Relaxed structures: P4/nmm PrOI(001) on Pm-3m BaSnO3(100)

1 cell of PrOI(001) on 1 of BaSnO3(100), with [010] along [010]; the film is strained by +0.4% and +0.4% in the plane and +0.7% along its normal. The learned potential PET-MAD placed the film on the substrate, for up to three pairs of terminations. DFT then relaxed up to 6 Å on each side of the interface, with the rest of the substrate held and the rest of the film rigid, and the same atoms of each slab alone.

The interface (5 Ba, 4 I, 19 O, 4 Pr and 5 Sn atoms), relaxed in r2SCAN+rVV10:
37
Lattice="4.1233 0 0 0 4.1233 0 0 0 50.4" pbc="T T F"
O 2.059 2.06 6.54
Ba 0.001 4.122 6.664
O 0 2.06 8.6
Sn 2.061 2.059 8.579
O 2.062 4.122 8.6
O 2.061 2.062 10.649
Ba 4.121 4.12 10.678
O 2.062 0 12.713
O 0 2.062 12.713
Sn 2.062 2.062 12.713
Ba 0 0 14.774
O 2.062 2.062 14.774
O 2.062 0 16.836
O 0 2.062 16.836
Sn 2.062 2.062 16.836
Ba 0 0 18.898
O 2.062 2.062 18.898
Sn 2.062 2.062 20.95
O 2.062 0 20.962
O 0 2.062 20.962
O 2.063 2.061 23.011
Ba 0.001 0 23.061
Sn 2.063 2.061 25.027
O 2.063 0 25.069
O 0.001 2.061 25.069
I 2.083 2.047 28.29
Pr 0.023 4.108 30.133
O 0.023 2.046 31.31
O 2.084 4.108 31.31
Pr 2.084 2.046 32.481
I 0.022 4.108 34.351
I 2.084 2.046 37.58
Pr 0.023 4.107 39.452
O 0.022 2.046 40.661
O 2.083 4.108 40.659
Pr 2.079 2.046 41.859
I 0.018 4.11 43.789

The strained slab of P4/nmm PrOI(001) alone (4 I, 4 O and 4 Pr atoms), relaxed in r2SCAN+rVV10:
12
Lattice="4.1233 0 0 0 4.1233 0 0 0 28.8" pbc="T T F"
I 2.088 2.045 6.681
Pr 0.026 4.106 8.569
O 0.026 2.045 9.741
O 2.088 4.107 9.741
Pr 2.088 2.045 10.915
I 0.026 4.106 12.785
I 2.088 2.044 16.013
Pr 0.026 4.106 17.885
O 0.026 2.045 19.094
O 2.087 4.107 19.092
Pr 2.083 2.044 20.292
I 0.021 4.108 22.222

The interface (5 Ba, 4 I, 19 O, 4 Pr and 5 Sn atoms), relaxed in r2SCAN+rVV10:
37
Lattice="4.1233 0 0 0 4.1233 0 0 0 51.2" pbc="T T F"
Sn 2.06 2.06 6.89
O 4.122 2.059 6.871
O 2.064 4.122 6.871
O 2.062 2.061 8.916
Ba 4.122 4.12 8.862
O 0.001 2.061 10.972
Sn 2.062 2.06 10.978
O 2.064 4.122 10.973
Ba 0 0 13.033
O 2.062 2.062 13.033
O 2.062 0 15.094
O 0 2.062 15.094
Sn 2.062 2.062 15.094
Ba 0 0 17.156
O 2.062 2.062 17.156
O 2.062 0 19.217
O 0 2.062 19.217
Sn 2.062 2.062 19.217
Ba 0 0 21.256
O 2.062 2.062 21.279
O 2.062 0 23.327
O 0.001 2.062 23.33
Sn 2.062 2.062 23.357
Ba 0.001 0 25.258
O 2.062 2.061 25.397
I 2.084 4.12 28.646
Pr 0.023 2.058 30.532
O 2.085 2.058 31.709
O 0.024 4.12 31.706
Pr 2.085 4.12 32.878
I 0.023 2.058 34.748
I 2.085 4.119 37.976
Pr 0.023 2.057 39.848
O 2.083 2.058 41.056
O 0.023 4.119 41.058
Pr 2.079 4.119 42.256
I 0.018 2.06 44.186
